Relaxed structures from a DFT study of these cases:
- the reaction Sn(HCOO)3* + HCOOH(g) → Sn(HCOO)4* + H* (on O) at a top Sn atom (originally bonded to 5 O) on bare rutile SnO2(110)
- the reaction Sn(HCOO)4* + 4 H* (on O) → Sn vacancy holding 4 H + Sn(HCOO)4(g) at a top Sn atom (originally bonded to 5 O) on bare rutile SnO2(110)
- the reaction Sn* + 4 HCOOH(g) → Sn vacancy holding 4 H + Sn(HCOO)4(g) at a top Sn atom (originally bonded to 5 O) on bare rutile SnO2(110)
- the etch reaction SnO2(s) + 4 HCOOH(g) → Sn(HCOO)4(g) + 2 H2O(g) of bulk SnO2 (P42/mnm)
- a top Sn atom (originally bonded to 5 O) carrying 3 HCOO (the surface has 3 H on its O atoms) on bare rutile SnO2(110)
- a top Sn atom (originally bonded to 5 O) carrying 4 HCOO (the surface has 4 H on its O atoms) on bare rutile SnO2(110)

They can include metastable forms and reference structures, such as a clean host or a free molecule. Learned potentials proposed many of the starting structures, and made any amorphous part.

A slab (4 C, 8 H, 104 O and 48 Sn atoms), relaxed in r2SCAN+rVV10 with the first 72 atoms held:
164
Lattice="11.7086 0 0 4.0184 10.9974 0 0 0 32.5" pbc="T T F"
O 7.163 0.916 6
O 9.784 2.749 6
O 12.405 4.582 6
O 3.318 6.415 6
O 5.939 8.248 6
O 8.56 10.081 6
Sn 5.852 0 7.164
Sn 8.473 1.833 7.164
Sn 11.095 3.666 7.164
Sn 13.716 5.498 7.164
Sn 4.628 7.331 7.164
Sn 7.25 9.164 7.164
O 9.682 0.104 7.285
O 4.644 1.728 7.286
O 12.303 1.937 7.285
O 7.265 3.561 7.286
O 3.216 3.77 7.285
O 9.886 5.394 7.286
O 5.837 5.603 7.285
O 12.507 7.226 7.286
O 8.458 7.436 7.285
O 3.42 9.059 7.286
O 11.079 9.269 7.285
O 6.041 10.892 7.286
Sn 11.706 0 7.57
Sn 2.619 1.833 7.57
Sn 5.24 3.666 7.57
Sn 7.861 5.498 7.57
Sn 10.482 7.331 7.57
Sn 13.104 9.164 7.57
O 7.163 0.916 8.616
O 9.784 2.749 8.616
O 12.405 4.582 8.616
O 3.318 6.415 8.616
O 5.939 8.248 8.616
O 8.56 10.08 8.616
O 11.706 0 9.556
O 2.619 1.833 9.556
O 5.24 3.666 9.556
O 7.861 5.499 9.556
O 10.482 7.332 9.556
O 13.103 9.165 9.556
Sn 7.163 0.916 10.634
Sn 9.784 2.749 10.634
Sn 12.405 4.582 10.634
Sn 3.317 6.415 10.634
Sn 5.939 8.248 10.634
Sn 8.56 10.081 10.634
O 9.226 0.756 10.745
O 5.099 1.077 10.744
O 11.847 2.589 10.745
O 7.72 2.91 10.744
O 2.76 4.421 10.745
O 10.341 4.743 10.744
O 5.381 6.254 10.745
O 12.962 6.576 10.744
O 8.002 8.087 10.745
O 3.875 8.409 10.744
O 10.623 9.92 10.745
O 6.496 10.242 10.744
Sn 1.308 0.916 10.898
Sn 3.929 2.749 10.898
Sn 6.551 4.582 10.898
Sn 9.172 6.415 10.898
Sn 11.793 8.248 10.898
Sn 14.414 10.081 10.898
O 11.706 0 12.166
O 2.619 1.833 12.166
O 5.24 3.666 12.166
O 7.861 5.498 12.166
O 10.482 7.331 12.166
O 13.104 9.164 12.166
O 7.195 0.913 12.726
O 9.812 2.73 12.742
O 3.324 6.38 12.742
O 5.931 8.217 12.725
O 8.582 10.05 12.713
O 12.406 4.579 12.761
Sn 8.497 1.84 14.043
Sn 4.613 7.31 14.039
Sn 7.248 9.148 13.971
Sn 9.886 10.993 13.972
O 4.688 1.657 14.09
O 7.313 3.51 14.092
Sn 11.099 3.645 14.065
Sn 2.022 5.487 14.066
O 3.45 8.994 14.091
O 6.095 10.827 14.09
O 9.65 0.145 14.187
Sn 2.638 1.806 14.242
O 12.288 1.968 14.181
Sn 5.255 3.649 14.212
O 3.19 3.796 14.186
O 9.932 5.349 14.156
Sn 7.874 5.478 14.236
O 5.811 5.648 14.183
O 12.536 7.168 14.156
Sn 10.488 7.326 14.221
O 8.42 7.475 14.169
Sn 13.118 9.146 14.241
O 11.056 9.319 14.169
Sn 4.028 10.975 14.21
O 7.126 0.926 15.328
O 5.942 8.281 15.325
O 8.561 10.079 15.311
O 9.727 2.83 15.389
O 12.375 4.62 15.379
O 3.275 6.479 15.388
O 5.372 3.535 16.203
H 12.695 4.144 16.179
O 4.106 10.815 16.198
O 2.748 1.659 16.278
O 7.909 5.443 16.285
O 10.452 7.378 16.255
O 13.141 9.1 16.289
O 11.851 2.558 17.213
Sn 7.18 0.952 17.315
O 2.782 4.403 17.285
Sn 5.895 8.249 17.31
Sn 8.544 10.101 17.289
O 9.19 0.754 17.389
O 5.404 6.291 17.418
Sn 9.911 2.767 17.463
Sn 3.254 6.304 17.46
Sn 1.237 0.948 17.557
Sn 3.935 2.827 17.576
O 7.79 2.875 17.621
Sn 6.52 4.543 17.631
Sn 9.18 6.406 17.584
O 7.979 8.133 17.588
Sn 11.804 8.235 17.603
O 3.882 8.332 17.616
O 10.582 9.95 17.595
Sn 14.464 10.102 17.624
O 5.132 1.025 17.661
O 6.532 10.195 17.66
O 12.922 6.531 17.841
O 10.355 4.754 17.963
O 11.709 0.037 18.834
O 5.226 3.667 18.846
O 13.022 9.33 18.847
O 2.582 1.879 18.895
O 7.757 5.635 18.87
O 10.546 7.208 18.883
Sn 11.815 5.491 19.362
O 9.832 2.369 19.54
H 2.108 2.524 19.45
O 3.626 6.265 19.546
H 8.111 5.252 19.746
H 12.924 9.303 19.877
O 11.847 3.278 19.953
O 2.023 4.776 20.1
C 10.908 2.481 20.19
C 3.1 5.401 20.288
O 12.649 7.071 20.52
H 11.022 1.809 21.051
O 8.555 4.853 21.118
H 3.654 5.145 21.2
O 10.769 5.343 21.175
C 12.147 7.924 21.329
O 12.412 9.131 21.273
C 9.625 5.058 21.68
H 11.469 7.552 22.111
H 9.659 5.002 22.782

A slab (4 C, 8 H, 104 O and 48 Sn atoms), relaxed in r2SCAN+rVV10 with the first 72 atoms held:
164
Lattice="11.7086 0 0 4.0184 10.9974 0 0 0 32.5" pbc="T T F"
O 7.163 0.916 6
O 9.784 2.749 6
O 12.405 4.582 6
O 3.318 6.415 6
O 5.939 8.248 6
O 8.56 10.081 6
Sn 5.852 0 7.164
Sn 8.473 1.833 7.164
Sn 11.095 3.666 7.164
Sn 13.716 5.498 7.164
Sn 4.628 7.331 7.164
Sn 7.25 9.164 7.164
O 9.682 0.104 7.285
O 4.644 1.728 7.286
O 12.303 1.937 7.285
O 7.265 3.561 7.286
O 3.216 3.77 7.285
O 9.886 5.394 7.286
O 5.837 5.603 7.285
O 12.507 7.226 7.286
O 8.458 7.436 7.285
O 3.42 9.059 7.286
O 11.079 9.269 7.285
O 6.041 10.892 7.286
Sn 11.706 0 7.57
Sn 2.619 1.833 7.57
Sn 5.24 3.666 7.57
Sn 7.861 5.498 7.57
Sn 10.482 7.331 7.57
Sn 13.104 9.164 7.57
O 7.163 0.916 8.616
O 9.784 2.749 8.616
O 12.405 4.582 8.616
O 3.318 6.415 8.616
O 5.939 8.248 8.616
O 8.56 10.08 8.616
O 11.706 0 9.556
O 2.619 1.833 9.556
O 5.24 3.666 9.556
O 7.861 5.499 9.556
O 10.482 7.332 9.556
O 13.103 9.165 9.556
Sn 7.163 0.916 10.634
Sn 9.784 2.749 10.634
Sn 12.405 4.582 10.634
Sn 3.317 6.415 10.634
Sn 5.939 8.248 10.634
Sn 8.56 10.081 10.634
O 9.226 0.756 10.745
O 5.099 1.077 10.744
O 11.847 2.589 10.745
O 7.72 2.91 10.744
O 2.76 4.421 10.745
O 10.341 4.743 10.744
O 5.381 6.254 10.745
O 12.962 6.576 10.744
O 8.002 8.087 10.745
O 3.875 8.409 10.744
O 10.623 9.92 10.745
O 6.496 10.242 10.744
Sn 1.308 0.916 10.898
Sn 3.929 2.749 10.898
Sn 6.551 4.582 10.898
Sn 9.172 6.415 10.898
Sn 11.793 8.248 10.898
Sn 14.414 10.081 10.898
O 11.706 0 12.166
O 2.619 1.833 12.166
O 5.24 3.666 12.166
O 7.861 5.498 12.166
O 10.482 7.331 12.166
O 13.104 9.164 12.166
O 7.192 0.916 12.725
O 9.812 2.733 12.741
O 3.323 6.382 12.744
O 5.928 8.218 12.727
O 8.58 10.05 12.714
O 12.405 4.584 12.763
Sn 8.497 1.841 14.038
Sn 4.611 7.312 14.042
Sn 7.246 9.149 13.973
Sn 9.885 10.993 13.972
O 4.687 1.657 14.094
O 7.314 3.512 14.098
Sn 11.099 3.648 14.064
Sn 2.025 5.488 14.071
O 3.451 8.997 14.095
O 6.093 10.827 14.095
O 9.649 0.146 14.182
Sn 2.637 1.807 14.245
O 12.287 1.971 14.185
Sn 5.254 3.648 14.214
O 3.19 3.796 14.185
O 9.926 5.347 14.163
Sn 7.869 5.482 14.237
O 5.808 5.648 14.184
O 12.538 7.171 14.158
Sn 10.487 7.327 14.209
O 8.416 7.475 14.163
Sn 13.118 9.149 14.236
O 11.057 9.322 14.162
Sn 4.027 10.979 14.213
O 7.129 0.927 15.326
O 5.942 8.277 15.33
O 8.561 10.077 15.313
O 9.736 2.814 15.386
O 12.378 4.619 15.379
O 3.277 6.481 15.397
O 5.375 3.536 16.206
H 12.698 4.154 16.185
O 10.443 7.394 16.227
O 4.097 10.83 16.205
O 2.742 1.661 16.282
O 7.883 5.46 16.295
O 13.146 9.11 16.285
Sn 7.176 0.957 17.312
O 11.858 2.567 17.27
O 2.789 4.405 17.264
Sn 5.891 8.253 17.315
Sn 8.547 10.101 17.292
O 9.185 0.748 17.41
Sn 9.912 2.767 17.455
Sn 3.244 6.303 17.476
O 5.411 6.294 17.467
Sn 1.238 0.946 17.572
Sn 3.933 2.828 17.576
O 7.79 2.879 17.611
Sn 6.519 4.541 17.641
Sn 9.18 6.42 17.561
O 7.973 8.133 17.589
Sn 11.804 8.236 17.569
O 3.88 8.332 17.606
O 10.588 9.959 17.584
Sn 14.464 10.101 17.636
O 5.129 1.028 17.66
O 6.534 10.197 17.663
O 10.366 4.765 17.845
O 12.913 6.535 17.869
O 11.712 0.026 18.846
O 5.224 3.667 18.85
O 10.545 7.246 18.831
O 2.586 1.883 18.902
O 7.792 5.616 18.909
O 13.041 9.268 18.853
Sn 11.736 5.47 19.342
O 9.791 2.396 19.534
H 2.127 2.534 19.462
O 3.576 6.3 19.567
H 8.261 5.243 19.686
H 12.881 9.215 19.861
O 1.987 4.77 20.031
O 11.765 3.33 20.076
C 10.816 2.527 20.254
C 3.018 5.443 20.296
O 10.025 5.303 20.546
O 12.43 6.86 20.761
H 10.875 1.872 21.134
O 12.143 9.018 21.198
H 3.502 5.246 21.261
C 11.799 7.843 21.31
C 9.972 4.997 21.826
H 10.927 7.596 21.936
H 10.955 4.954 22.335
O 8.937 4.777 22.404

A slab (4 C, 8 H, 104 O and 48 Sn atoms), relaxed in r2SCAN+rVV10 with the first 72 atoms held:
164
Lattice="11.7086 0 0 4.0184 10.9974 0 0 0 32.5" pbc="T T F"
O 7.163 0.916 6
O 9.784 2.749 6
O 12.405 4.582 6
O 3.318 6.415 6
O 5.939 8.248 6
O 8.56 10.081 6
Sn 5.852 0 7.164
Sn 8.473 1.833 7.164
Sn 11.095 3.666 7.164
Sn 13.716 5.498 7.164
Sn 4.628 7.331 7.164
Sn 7.25 9.164 7.164
O 9.682 0.104 7.285
O 4.644 1.728 7.286
O 12.303 1.937 7.285
O 7.265 3.561 7.286
O 3.216 3.77 7.285
O 9.886 5.394 7.286
O 5.837 5.603 7.285
O 12.507 7.226 7.286
O 8.458 7.436 7.285
O 3.42 9.059 7.286
O 11.079 9.269 7.285
O 6.041 10.892 7.286
Sn 11.706 0 7.57
Sn 2.619 1.833 7.57
Sn 5.24 3.666 7.57
Sn 7.861 5.498 7.57
Sn 10.482 7.331 7.57
Sn 13.104 9.164 7.57
O 7.163 0.916 8.616
O 9.784 2.749 8.616
O 12.405 4.582 8.616
O 3.318 6.415 8.616
O 5.939 8.248 8.616
O 8.56 10.08 8.616
O 11.706 0 9.556
O 2.619 1.833 9.556
O 5.24 3.666 9.556
O 7.861 5.499 9.556
O 10.482 7.332 9.556
O 13.103 9.165 9.556
Sn 7.163 0.916 10.634
Sn 9.784 2.749 10.634
Sn 12.405 4.582 10.634
Sn 3.317 6.415 10.634
Sn 5.939 8.248 10.634
Sn 8.56 10.081 10.634
O 9.226 0.756 10.745
O 5.099 1.077 10.744
O 11.847 2.589 10.745
O 7.72 2.91 10.744
O 2.76 4.421 10.745
O 10.341 4.743 10.744
O 5.381 6.254 10.745
O 12.962 6.576 10.744
O 8.002 8.087 10.745
O 3.875 8.409 10.744
O 10.623 9.92 10.745
O 6.496 10.242 10.744
Sn 1.308 0.916 10.898
Sn 3.929 2.749 10.898
Sn 6.551 4.582 10.898
Sn 9.172 6.415 10.898
Sn 11.793 8.248 10.898
Sn 14.414 10.081 10.898
O 11.706 0 12.166
O 2.619 1.833 12.166
O 5.24 3.666 12.166
O 7.861 5.498 12.166
O 10.482 7.331 12.166
O 13.104 9.164 12.166
O 7.202 0.927 12.73
O 12.395 4.575 12.711
O 5.922 8.215 12.728
O 8.581 10.053 12.714
O 9.84 2.76 12.776
O 3.307 6.377 12.753
Sn 5.871 0.002 13.966
Sn 8.523 1.859 14.043
Sn 4.599 7.301 14.034
Sn 7.242 9.15 13.967
O 4.681 1.648 14.114
O 7.312 3.512 14.119
Sn 11.155 3.683 14.141
Sn 13.683 5.471 14.057
O 3.448 8.994 14.112
O 6.096 10.825 14.106
O 9.65 0.147 14.196
Sn 2.622 1.82 14.236
O 12.284 1.947 14.194
Sn 5.254 3.642 14.201
O 3.211 3.792 14.177
O 9.915 5.358 14.186
Sn 7.869 5.484 14.233
O 5.804 5.645 14.192
O 12.527 7.198 14.155
Sn 10.484 7.325 14.219
O 8.411 7.482 14.17
Sn 13.11 9.156 14.236
O 11.046 9.328 14.181
Sn 4.029 10.973 14.214
O 7.134 0.934 15.325
O 5.931 8.277 15.329
O 8.559 10.074 15.313
O 9.75 2.82 15.435
O 12.474 4.575 15.367
O 3.263 6.474 15.398
O 5.332 3.529 16.204
O 4.081 10.841 16.218
O 2.71 1.656 16.289
O 7.868 5.451 16.293
O 10.418 7.383 16.257
O 13.14 9.099 16.297
H 1.908 4.267 16.667
O 2.742 4.377 17.215
Sn 7.181 0.938 17.303
Sn 5.88 8.246 17.306
Sn 8.545 10.066 17.281
O 9.18 0.75 17.414
O 5.35 6.286 17.421
Sn 3.204 6.379 17.436
O 11.848 2.56 17.465
Sn 3.947 2.729 17.544
Sn 9.901 2.762 17.494
Sn 1.213 0.92 17.605
O 7.748 2.868 17.636
Sn 6.481 4.54 17.622
Sn 9.15 6.4 17.583
O 7.955 8.114 17.611
Sn 11.791 8.223 17.582
O 3.872 8.345 17.639
O 10.58 9.942 17.591
Sn 14.444 10.106 17.642
O 5.133 0.994 17.668
O 6.534 10.187 17.663
O 12.897 6.517 17.845
O 10.3 4.754 18.005
O 5.114 3.705 18.81
O 2.6 1.868 18.909
O 7.713 5.616 18.884
O 10.53 7.229 18.871
O 13.006 9.298 18.856
O 4.028 10.954 18.873
H 2.16 2.556 19.44
Sn 11.699 5.508 19.421
O 3.56 6.125 19.49
O 9.727 2.334 19.557
H 8.068 5.159 19.72
O 1.948 4.601 19.91
H 12.977 9.213 19.878
C 3.033 5.197 20.152
O 11.512 3.501 20.306
C 10.618 2.623 20.392
O 12.714 6.941 20.562
H 3.595 4.861 21.032
O 8.515 4.651 21.088
O 10.491 5.737 21.175
H 10.621 2.022 21.312
O 12.613 9.006 21.34
C 12.341 7.808 21.438
C 9.426 5.239 21.673
H 11.786 7.439 22.309
H 9.35 5.379 22.766

A slab (4 C, 8 H, 104 O and 48 Sn atoms), relaxed in r2SCAN+rVV10 with the first 72 atoms held:
164
Lattice="11.7086 0 0 4.0184 10.9974 0 0 0 32.5" pbc="T T F"
O 7.163 0.916 6
O 9.784 2.749 6
O 12.405 4.582 6
O 3.318 6.415 6
O 5.939 8.248 6
O 8.56 10.081 6
Sn 5.852 0 7.164
Sn 8.473 1.833 7.164
Sn 11.095 3.666 7.164
Sn 13.716 5.498 7.164
Sn 4.628 7.331 7.164
Sn 7.25 9.164 7.164
O 9.682 0.104 7.285
O 4.644 1.728 7.286
O 12.303 1.937 7.285
O 7.265 3.561 7.286
O 3.216 3.77 7.285
O 9.886 5.394 7.286
O 5.837 5.603 7.285
O 12.507 7.226 7.286
O 8.458 7.436 7.285
O 3.42 9.059 7.286
O 11.079 9.269 7.285
O 6.041 10.892 7.286
Sn 11.706 0 7.57
Sn 2.619 1.833 7.57
Sn 5.24 3.666 7.57
Sn 7.861 5.498 7.57
Sn 10.482 7.331 7.57
Sn 13.104 9.164 7.57
O 7.163 0.916 8.616
O 9.784 2.749 8.616
O 12.405 4.582 8.616
O 3.318 6.415 8.616
O 5.939 8.248 8.616
O 8.56 10.08 8.616
O 11.706 0 9.556
O 2.619 1.833 9.556
O 5.24 3.666 9.556
O 7.861 5.499 9.556
O 10.482 7.332 9.556
O 13.103 9.165 9.556
Sn 7.163 0.916 10.634
Sn 9.784 2.749 10.634
Sn 12.405 4.582 10.634
Sn 3.317 6.415 10.634
Sn 5.939 8.248 10.634
Sn 8.56 10.081 10.634
O 9.226 0.756 10.745
O 5.099 1.077 10.744
O 11.847 2.589 10.745
O 7.72 2.91 10.744
O 2.76 4.421 10.745
O 10.341 4.743 10.744
O 5.381 6.254 10.745
O 12.962 6.576 10.744
O 8.002 8.087 10.745
O 3.875 8.409 10.744
O 10.623 9.92 10.745
O 6.496 10.242 10.744
Sn 1.308 0.916 10.898
Sn 3.929 2.749 10.898
Sn 6.551 4.582 10.898
Sn 9.172 6.415 10.898
Sn 11.793 8.248 10.898
Sn 14.414 10.081 10.898
O 11.706 0 12.166
O 2.619 1.833 12.166
O 5.24 3.666 12.166
O 7.861 5.498 12.166
O 10.482 7.331 12.166
O 13.104 9.164 12.166
O 7.162 0.902 12.747
O 9.789 2.744 12.727
O 3.301 6.399 12.734
O 5.938 8.24 12.723
O 8.592 10.07 12.739
O 12.404 4.612 12.762
Sn 8.47 1.834 14.032
Sn 11.098 3.654 14.019
Sn 4.613 7.317 14.01
Sn 7.258 9.163 13.993
Sn 5.862 -0.001 14.069
O 9.658 0.168 14.121
O 4.679 1.668 14.142
O 7.305 3.515 14.118
Sn 2.022 5.503 14.087
O 5.803 5.651 14.136
O 3.455 9.005 14.108
O 6.088 10.837 14.114
O 12.283 1.984 14.166
Sn 5.242 3.66 14.215
O 3.178 3.803 14.177
O 9.913 5.339 14.169
Sn 7.851 5.489 14.235
O 12.539 7.189 14.199
Sn 10.478 7.318 14.211
O 8.417 7.473 14.156
Sn 13.117 9.181 14.21
O 11.049 9.308 14.188
Sn 4.027 10.992 14.201
Sn 2.63 1.817 14.257
O 9.767 2.788 15.339
O 5.936 8.249 15.314
O 7.169 0.943 15.392
O 12.372 4.598 15.374
O 3.342 6.424 15.377
O 8.537 10.064 15.369
O 5.309 3.619 16.211
O 10.405 7.318 16.245
O 13.149 9.304 16.228
O 4.076 10.926 16.196
O 2.669 1.741 16.306
H 12.635 4.262 16.257
O 7.791 5.486 16.292
Sn 5.883 8.242 17.291
Sn 7.182 0.928 17.448
Sn 9.875 2.818 17.351
Sn 11.83 8.261 17.395
O 10.627 9.925 17.388
Sn 8.561 10.068 17.398
O 2.787 4.418 17.517
Sn 3.221 6.328 17.457
O 12.989 6.715 17.52
O 9.232 0.822 17.556
Sn 1.236 0.937 17.609
O 5.122 1.026 17.58
O 11.802 2.566 17.558
Sn 3.952 2.811 17.601
Sn 6.492 4.542 17.645
O 5.353 6.303 17.621
Sn 9.16 6.361 17.573
O 7.94 8.061 17.575
O 3.875 8.354 17.578
Sn 14.485 10.141 17.599
O 6.513 10.176 17.615
O 7.783 2.885 17.655
O 10.104 4.683 17.948
O 10.467 7.493 18.833
O 2.627 1.815 18.945
O 5.281 3.597 18.877
O 13.034 9.316 18.851
O 4.07 10.927 18.87
O 7.721 5.649 18.993
H 2.164 2.493 19.456
O 7.218 0.526 19.643
H 8.193 5.054 19.593
H 13.407 8.775 19.565
O 8.78 9.891 19.55
H 12.78 5.546 19.692
O 2.84 6.573 19.721
C 13.348 6.432 20
C 8.135 9.174 20.341
H 7.042 9.265 20.422
O 12.732 7.337 20.706
Sn 10.722 7.893 20.732
C 7.395 0.03 20.75
O 8.686 8.329 21.113
O 11.297 9.807 21.144
O 10.148 5.882 21.444
H 7.695 0.693 21.576
C 10.36 6.272 22.624
O 10.757 7.454 22.839
H 10.204 5.594 23.467

A molecule (4 C, 4 H, 8 O and 1 Sn atoms), relaxed in r2SCAN+rVV10:
17
pbc="F F F"
Sn 0.001 0.001 0
O 0.693 1.621 -1.367
C -0.128 1.23 -2.229
O -0.879 0.238 -1.987
H -0.206 1.738 -3.195
O -0.141 -2.171 -0.493
C 1.051 -2.15 -0.877
O 1.715 -1.07 -0.828
H 1.53 -3.056 -1.259
O 1.56 0.965 1.273
C 1.318 0.136 2.178
O 0.43 -0.753 2.005
H 1.866 0.167 3.125
O -2.113 -0.415 0.589
C -2.241 0.783 0.928
O -1.266 1.585 0.808
H -3.19 1.151 1.33

A molecule (4 C, 4 H, 8 O and 1 Sn atoms), relaxed in r2SCAN+rVV10:
17
pbc="F F F"
Sn 0 0 -0.001
O -1.054 1.03 -1.548
C -0.061 1.773 -1.845
O 1.013 1.669 -1.223
H -0.182 2.498 -2.655
O 1.991 -0.758 0.164
C 2.008 -1.208 -1.03
O 1.011 -1.083 -1.765
H 2.917 -1.704 -1.383
O -1.063 -1.851 -0.048
C -2.127 -1.35 0.446
O -2.181 -0.14 0.734
H -2.983 -2.012 0.608
O 0.155 -0.447 2.256
C 0.18 0.786 2.428
O 0.127 1.58 1.431
H 0.249 1.219 3.431
